Relaxed structures: Fm-3m ZrN(100) on Fm-3m RbF(100)

8 cells of ZrN(100) on 5 of RbF(100), with [010] along [01-3]; the film is strained by −3.5% and −3.5% in the plane and +1.2% along its normal. The learned potential PET-MAD placed the film on the substrate, for up to three pairs of terminations. DFT then relaxed up to 6 Å on each side of the interface, with the rest of the substrate held and the rest of the film rigid, and the same atoms of each slab alone.

The interface (35 F, 48 N, 35 Rb and 48 Zr atoms), relaxed in r2SCAN+rVV10:
166
Lattice="3.9514 7.9028 0 -7.9028 3.9514 0 0 0 44.8" pbc="T T F"
Rb 0 0.001 6.539
Rb -3.951 3.952 6.539
Rb 0 3.952 6.539
Rb -3.951 7.904 6.539
Rb 0 7.904 6.539
F -1.976 1.975 6.592
F -5.927 5.926 6.592
F -1.976 5.927 6.592
F 1.975 5.926 6.592
F -1.976 9.878 6.592
F 0.001 0.005 9.313
Rb -1.966 1.984 9.343
F -3.951 3.956 9.313
F 0.001 3.956 9.313
Rb -5.917 5.936 9.343
Rb -1.966 5.936 9.343
Rb 1.985 5.936 9.343
F -3.951 7.907 9.313
F 0.001 7.907 9.313
Rb -1.966 9.887 9.343
Rb 0 0 12.139
F -1.976 1.976 12.139
Rb -3.951 3.951 12.139
Rb 0 3.951 12.139
F -5.927 5.927 12.139
F -1.976 5.927 12.139
F 1.976 5.927 12.139
Rb -3.951 7.903 12.139
Rb 0 7.903 12.139
F -1.976 9.879 12.139
F 0 0 14.933
Rb -1.976 1.976 14.933
F -3.951 3.951 14.933
F 0 3.951 14.933
Rb -5.927 5.927 14.933
Rb -1.976 5.927 14.933
Rb 1.976 5.927 14.933
F -3.951 7.903 14.933
F 0 7.903 14.933
Rb -1.976 9.879 14.933
Rb 0 0 17.727
F -1.976 1.976 17.727
Rb -3.951 3.951 17.727
Rb 0 3.951 17.727
F -5.927 5.927 17.727
F -1.976 5.927 17.727
F 1.976 5.927 17.727
Rb -3.951 7.903 17.727
Rb 0 7.903 17.727
F -1.976 9.879 17.727
Rb -1.998 1.973 20.518
Rb -5.911 5.892 20.465
Rb -1.999 5.931 20.512
Rb 1.997 5.92 20.492
F 0.012 7.858 20.541
Rb -1.978 9.92 20.487
F -3.882 3.942 20.552
F -0.018 3.977 20.584
F -3.942 7.919 20.579
F 3.871 7.925 20.554
F -5.718 5.957 23.064
F -2.107 9.934 23.107
Rb -0.039 0.172 23.446
Rb 0.427 3.976 23.424
Rb -0.255 7.755 23.39
Rb -4.022 3.861 23.462
Rb -3.963 8.075 23.478
F 2.007 6.222 24.146
F -2.595 1.671 24.265
F -1.481 5.511 24.257
N 0.936 4.434 26.414
Zr 1.953 6.395 26.442
N -0.025 7.425 26.425
Zr -2.955 1.503 26.472
N -4.941 2.486 26.454
N -5.955 5.424 26.488
Zr -1.058 5.452 26.485
N -3.023 6.446 26.529
N 2.966 8.381 26.486
N -3.971 9.372 26.47
N -2.006 3.477 26.564
Zr -0.016 2.466 26.703
Zr -3.992 4.461 26.731
Zr -4.986 7.394 26.717
Zr -1.996 8.425 26.692
Zr -2.964 11.351 26.706
Zr 0.947 4.479 28.837
Zr -0.006 7.408 28.84
N -0.031 2.475 28.928
Zr -1.992 3.461 28.91
N -3.971 4.452 28.945
Zr -5.961 5.44 28.908
N -1.017 5.44 28.861
Zr -2.966 6.432 28.906
N 1.95 6.427 28.864
N -4.965 7.414 28.934
N -1.996 8.4 28.927
Zr 2.913 8.389 28.871
Zr -3.992 9.396 28.898
N 0.97 9.393 28.858
Zr -0.993 10.358 28.873
N -2.989 11.366 28.927
Zr -0.023 2.476 31.236
N -1.999 3.464 31.236
Zr -3.974 4.451 31.236
N 0.965 4.451 31.236
N -5.95 5.439 31.236
Zr -1.011 5.439 31.236
N -2.987 6.427 31.236
Zr 1.953 6.427 31.236
Zr -4.962 7.415 31.236
N -0.023 7.415 31.236
Zr -1.999 8.403 31.236
N 2.941 8.403 31.236
N -3.974 9.391 31.236
Zr 0.965 9.391 31.236
N -1.011 10.379 31.236
Zr -2.987 11.366 31.236
N -0.023 2.476 33.554
Zr -1.999 3.464 33.554
N -3.974 4.451 33.554
Zr 0.965 4.451 33.554
Zr -5.95 5.439 33.554
N -1.011 5.439 33.554
Zr -2.987 6.427 33.554
N 1.953 6.427 33.554
N -4.962 7.415 33.554
Zr -0.023 7.415 33.554
N -1.999 8.403 33.554
Zr 2.941 8.403 33.554
Zr -3.974 9.391 33.554
N 0.965 9.391 33.554
Zr -1.011 10.379 33.554
N -2.987 11.366 33.554
Zr -0.025 2.474 35.852
N -1.999 3.462 35.889
Zr -3.976 4.45 35.852
N 0.965 4.45 35.889
N -5.95 5.438 35.889
Zr -1.013 5.438 35.852
N -2.987 6.426 35.889
Zr 1.951 6.426 35.852
Zr -4.964 7.413 35.852
N -0.023 7.414 35.889
Zr -2.001 8.401 35.852
N 2.94 8.402 35.889
N -3.975 9.39 35.889
Zr 0.963 9.389 35.852
N -1.011 10.377 35.889
Zr -2.988 11.365 35.852
Zr -1.999 3.464 38.07
Zr 0.965 4.452 38.07
Zr -5.95 5.44 38.07
Zr -2.987 6.428 38.07
Zr -0.023 7.416 38.07
Zr 2.941 8.403 38.07
Zr -3.974 9.391 38.07
Zr -1.011 10.379 38.07
N -0.022 2.477 38.307
N -3.973 4.453 38.307
N -1.01 5.441 38.307
N 1.954 6.429 38.307
N -4.961 7.417 38.307
N -1.997 8.404 38.307
N 0.966 9.392 38.307
N -2.985 11.368 38.307

The strained slab of Fm-3m ZrN(100) alone (48 N and 48 Zr atoms), relaxed in r2SCAN+rVV10:
96
Lattice="3.9514 7.9028 0 -7.9028 3.9514 0 0 0 25.6" pbc="T T F"
N -2.009 3.452 6.883
N 0.954 4.44 6.883
N -5.961 5.428 6.883
N -2.997 6.416 6.883
N -0.033 7.404 6.883
N 2.93 8.392 6.883
N -3.985 9.379 6.883
N -1.021 10.367 6.883
Zr -0.033 2.465 7.055
Zr -3.985 4.44 7.054
Zr -1.021 5.428 7.054
Zr 1.942 6.416 7.054
Zr -4.973 7.404 7.055
Zr -2.009 8.392 7.055
Zr 0.954 9.379 7.055
Zr -2.997 11.355 7.054
N -0.034 2.464 9.31
Zr -2.009 3.452 9.29
N -3.985 4.44 9.31
Zr 0.954 4.44 9.29
Zr -5.961 5.428 9.291
N -1.021 5.428 9.31
Zr -2.997 6.415 9.29
N 1.942 6.415 9.31
N -4.973 7.403 9.31
Zr -0.034 7.403 9.291
N -2.009 8.391 9.31
Zr 2.93 8.391 9.29
Zr -3.985 9.379 9.29
N 0.954 9.379 9.311
Zr -1.021 10.367 9.29
N -2.997 11.355 9.31
Zr -0.034 2.464 11.641
N -2.01 3.452 11.641
Zr -3.985 4.44 11.641
N 0.954 4.44 11.641
N -5.961 5.428 11.641
Zr -1.022 5.427 11.641
N -2.997 6.415 11.641
Zr 1.942 6.415 11.641
Zr -4.973 7.403 11.641
N -0.034 7.403 11.641
Zr -2.01 8.391 11.641
N 2.93 8.391 11.641
N -3.985 9.379 11.641
Zr 0.954 9.379 11.641
N -1.022 10.367 11.641
Zr -2.997 11.355 11.641
N -0.034 2.464 13.959
Zr -2.01 3.452 13.959
N -3.985 4.44 13.959
Zr 0.954 4.44 13.959
Zr -5.961 5.428 13.959
N -1.022 5.427 13.959
Zr -2.997 6.415 13.959
N 1.942 6.415 13.959
N -4.973 7.403 13.959
Zr -0.034 7.403 13.959
N -2.01 8.391 13.959
Zr 2.93 8.391 13.959
Zr -3.985 9.379 13.959
N 0.954 9.379 13.959
Zr -1.022 10.367 13.959
N -2.997 11.355 13.959
Zr -0.036 2.462 16.257
N -2.01 3.451 16.294
Zr -3.987 4.438 16.257
N 0.954 4.439 16.294
N -5.961 5.426 16.294
Zr -1.024 5.426 16.257
N -2.998 6.414 16.294
Zr 1.94 6.414 16.257
Zr -4.975 7.402 16.257
N -0.034 7.402 16.294
Zr -2.011 8.389 16.257
N 2.929 8.39 16.294
N -3.986 9.378 16.294
Zr 0.952 9.377 16.257
N -1.022 10.366 16.294
Zr -2.999 11.353 16.257
Zr -2.01 3.452 18.476
Zr 0.954 4.44 18.476
Zr -5.961 5.428 18.476
Zr -2.997 6.416 18.476
Zr -0.034 7.404 18.476
Zr 2.93 8.392 18.476
Zr -3.985 9.38 18.476
Zr -1.022 10.367 18.476
N -0.033 2.466 18.712
N -3.984 4.441 18.712
N -1.02 5.429 18.712
N 1.943 6.417 18.712
N -4.972 7.405 18.712
N -2.008 8.393 18.712
N 0.955 9.38 18.712
N -2.996 11.356 18.712
